Relaxed structures: Im-3m V(111) on P63/mcm Ti5Si3(0001)

3 cells of V(111) on 1 of Ti5Si3(0001), with [11-2] along [11-20]; the film is strained by +2.0% and +2.0% in the plane and −3.0% along its normal. The learned potential PET-MAD placed the film on the substrate, for up to three pairs of terminations. DFT then relaxed up to 6 Å on each side of the interface, with the rest of the substrate held and the rest of the film rigid, and the same atoms of each slab alone.

The interface (Si15Ti25V42), relaxed in r2SCAN+rVV10:
82
Lattice="7.44 0 0 -3.72 6.4432 0 0 0 38.4" pbc="T T F"
Ti 3.717 2.154 7.481
Ti -0.004 4.294 7.48
Si 2.938 0.001 8.654
Si -1.47 2.546 8.66
Si 2.251 3.902 8.657
Ti 5.593 0.002 8.899
Ti 0.925 1.598 8.899
Ti -2.797 4.849 8.899
Ti 3.72 2.147 9.977
Ti -0.001 4.296 9.977
Ti -0.928 1.607 11.279
Si 1.461 2.529 11.319
Si -2.259 3.912 11.319
Ti 2.793 4.834 11.28
Ti -1.861 6.441 11.278
Si 0.801 6.442 11.32
Ti 3.72 2.148 12.556
Ti -0.001 4.295 12.555
Si 2.918 0 13.834
Ti 5.58 0 13.834
Ti 0.93 1.611 13.834
Si -1.459 2.527 13.834
Si 2.261 3.916 13.834
Ti -2.79 4.832 13.834
Ti 3.72 2.148 15.123
Ti 0 4.296 15.122
Ti 1.848 0 16.381
Si 4.518 -0.001 16.404
Ti -0.924 1.601 16.381
Si 1.461 2.531 16.404
Si -2.26 3.913 16.403
Ti 2.796 4.843 16.38
Ti 3.721 2.146 17.675
Ti -0.002 4.295 17.675
Si 2.941 0 18.863
Si -1.471 2.547 18.864
Si 2.249 3.895 18.86
Ti 0.954 1.653 19.006
Ti 4.674 4.79 19.007
Ti 1.81 6.442 19.008
V 3.72 2.147 20.225
V 0 4.295 20.225
V 3.72 6.441 20.822
V 6.183 2.173 21.259
V 2.462 4.263 21.256
V -1.208 6.441 21.258
V 1.254 2.171 21.961
V 4.973 4.27 21.963
V 1.211 6.441 21.963
V 3.72 2.147 22.741
V 0 4.295 22.741
V 0 0.001 22.912
V 2.525 0.004 23.69
V -1.26 2.189 23.69
V 2.458 4.259 23.687
V 4.952 0.004 24.504
V 1.25 2.165 24.502
V -2.473 4.291 24.504
V 0.006 0.011 25.336
V 3.726 2.158 25.341
V 0.005 4.306 25.341
V 2.491 0.02 26.106
V -1.229 2.168 26.106
V 2.491 4.316 26.106
V 4.972 0.021 26.927
V 1.252 2.169 26.927
V -2.468 4.317 26.927
V 0.014 0.022 27.781
V 3.735 2.169 27.781
V 0.015 4.317 27.781
V 2.496 0.023 28.644
V -1.224 2.171 28.644
V 2.496 4.319 28.644
V 4.976 0.02 29.557
V 1.256 2.168 29.557
V -2.464 4.316 29.557
V 0.019 0.021 30.109
V 3.739 2.168 30.109
V 0.019 4.316 30.109
V 2.496 0.023 30.875
V -1.224 2.171 30.875
V 2.496 4.319 30.875

The strained slab of Im-3m V(111) alone (V42), relaxed in r2SCAN+rVV10:
42
Lattice="7.44 0 0 -3.72 6.4432 0 0 0 24" pbc="T T F"
V 3.711 2.129 6.933
V -0.01 4.276 6.933
V 3.711 6.423 6.933
V 6.189 2.128 7.676
V 2.469 4.276 7.676
V -1.251 6.424 7.676
V 1.229 2.129 8.272
V 4.949 4.276 8.272
V 1.229 6.424 8.272
V 3.711 2.132 9.127
V -0.009 4.28 9.127
V 3.711 6.428 9.127
V 6.192 2.137 10.002
V 2.473 4.285 10.002
V -1.247 6.433 10.002
V 1.234 2.141 10.818
V 4.954 4.289 10.818
V 1.234 6.437 10.818
V 3.717 2.146 11.644
V -0.004 4.293 11.644
V 3.717 6.441 11.644
V 2.481 0.007 12.407
V -1.239 2.154 12.407
V 2.481 4.302 12.407
V 4.962 0.007 13.228
V 1.242 2.155 13.228
V -2.478 4.303 13.228
V 0.004 0.008 14.081
V 3.724 2.156 14.081
V 0.004 4.303 14.081
V 2.486 0.009 14.944
V -1.234 2.157 14.944
V 2.486 4.305 14.944
V 4.966 0.006 15.857
V 1.246 2.154 15.857
V -2.474 4.302 15.857
V 0.008 0.007 16.409
V 3.728 2.155 16.409
V 0.008 4.302 16.409
V 2.486 0.01 17.175
V -1.234 2.158 17.175
V 2.486 4.305 17.175

The interface (Si15Ti25V42), relaxed in r2SCAN+rVV10:
82
Lattice="7.44 0 0 -3.72 6.4432 0 0 0 36" pbc="T T F"
Si 2.897 0.001 6.513
Si -1.446 2.507 6.514
Si 2.274 3.939 6.515
Ti 5.627 0.003 6.614
Ti 0.911 1.574 6.609
Ti -2.811 4.874 6.613
Ti 3.72 2.148 7.579
Ti -0.001 4.296 7.578
Si 4.505 0 8.997
Ti -0.922 1.597 9.034
Si 1.468 2.542 8.995
Si -2.252 3.9 8.997
Ti 2.799 4.844 9.035
Ti -1.875 6.442 9.032
Ti 3.72 2.148 10.267
Ti 0 4.295 10.267
Si 2.918 0 11.547
Ti 5.58 0 11.547
Ti 0.93 1.611 11.547
Si -1.459 2.527 11.547
Si 2.261 3.916 11.547
Ti -2.79 4.832 11.547
Ti 3.72 2.147 12.821
Ti -0.001 4.295 12.821
Ti 1.85 0 14.094
Si 4.521 0 14.097
Ti 6.514 1.603 14.095
Si 1.459 2.527 14.097
Si 5.179 3.915 14.098
Ti 2.794 4.84 14.095
Ti 3.719 2.146 15.368
Ti -0.001 4.295 15.368
Ti 0.919 1.593 16.644
Si 5.964 2.553 16.616
Si 2.244 3.888 16.616
Ti 4.639 4.848 16.645
Si -0.772 6.442 16.616
Ti 1.879 6.442 16.645
Ti 3.718 2.145 18.027
Ti -0.003 4.295 18.027
V 6.451 1.698 18.939
V 2.73 4.736 18.942
V -1.765 6.44 18.937
V 1.297 2.253 19.755
V 5.017 4.187 19.753
V 1.109 6.442 19.754
V 7.435 0 20.602
V 3.715 2.148 20.6
V -0.005 4.295 20.6
V 2.48 0.004 21.366
V -1.244 2.154 21.367
V 2.475 4.295 21.369
V 4.98 0.008 22.232
V 1.229 2.137 22.229
V -2.49 4.321 22.232
V 0.004 0.016 23.089
V 3.724 2.16 23.069
V 0.001 4.31 23.069
V 2.488 0.022 23.892
V -1.232 2.17 23.892
V 2.488 4.318 23.891
V 4.974 0.034 24.67
V 1.254 2.182 24.67
V -2.466 4.329 24.67
V 0.015 0.035 25.491
V 3.735 2.182 25.491
V 0.015 4.33 25.491
V 2.497 0.035 26.345
V -1.223 2.183 26.345
V 2.497 4.33 26.345
V 4.979 0.037 27.208
V 1.259 2.184 27.208
V -2.461 4.332 27.208
V 0.019 0.033 28.121
V 3.739 2.181 28.121
V 0.019 4.329 28.121
V 2.502 0.034 28.673
V -1.218 2.182 28.673
V 2.502 4.33 28.673
V 4.979 0.037 29.439
V 1.259 2.185 29.439
V -2.461 4.332 29.439

The interface (Si15Ti25V42), relaxed in r2SCAN+rVV10:
82
Lattice="7.44 0 0 -3.72 6.4432 0 0 0 38.4" pbc="T T F"
Ti 3.716 2.153 7.334
Si 2.938 0.02 8.488
Si 5.954 2.535 8.488
Si 2.268 3.892 8.492
Ti 5.614 0.019 8.72
Ti 0.928 1.572 8.72
Ti 4.617 4.86 8.721
Ti -0.003 4.296 9.665
Ti 3.721 2.148 9.817
Ti 1.859 0.005 11.082
Ti 6.507 1.605 11.081
Si 1.445 2.544 11.107
Si -2.24 3.919 11.107
Ti 2.797 4.831 11.082
Si 0.795 6.422 11.107
Ti 3.719 2.148 12.356
Ti -0.001 4.295 12.358
Si 2.918 0 13.632
Ti 5.58 0 13.632
Ti 0.93 1.611 13.632
Si -1.459 2.527 13.632
Si 2.261 3.916 13.632
Ti -2.79 4.832 13.632
Ti 3.72 2.148 14.905
Ti 0.001 4.295 14.914
Ti 1.861 0.007 16.214
Ti 6.506 1.607 16.212
Si 1.447 2.555 16.16
Si -2.229 3.914 16.157
Ti 2.796 4.83 16.211
Si 0.786 6.419 16.154
Ti 3.722 2.148 17.392
Ti 0.003 4.3 17.619
Ti 5.631 0.054 18.575
Ti 0.953 1.548 18.588
Ti 4.584 4.853 18.578
Si -1.443 2.545 18.759
Si 2.247 3.926 18.76
Si -0.794 6.426 18.768
Ti 3.726 2.153 19.918
V 0.924 2.837 20.623
V -1.71 4.251 20.614
V 0.831 5.826 20.618
V 2.295 0.212 21.261
V 6.135 1.888 21.254
V 2.776 4.379 21.25
V 0.012 0.012 22.073
V 0.015 4.308 22.246
V 3.735 2.16 22.288
V 5.041 0.04 22.998
V 1.245 2.088 23
V 4.919 4.35 22.996
V -1.203 2.156 23.816
V 2.482 4.325 23.814
V -1.238 6.431 23.818
V 0.011 0.004 24.686
V 3.732 2.15 24.655
V 0.012 4.298 24.692
V 1.239 2.134 25.495
V -2.476 4.305 25.495
V 1.263 6.437 25.493
V 6.203 2.135 26.281
V 2.483 4.282 26.281
V -1.237 6.43 26.281
V 3.724 2.135 27.102
V 0.004 4.283 27.102
V 3.724 6.43 27.102
V 1.246 2.137 27.955
V 4.965 4.285 27.955
V 1.246 6.432 27.955
V -1.232 2.138 28.819
V 2.488 4.285 28.819
V -1.232 6.433 28.819
V 3.725 2.139 29.731
V 0.005 4.286 29.731
V -3.715 6.434 29.731
V 1.247 2.141 30.283
V -2.473 4.288 30.283
V 1.247 6.436 30.283
V -1.232 2.137 31.049
V 2.488 4.285 31.049
V -1.232 6.433 31.049
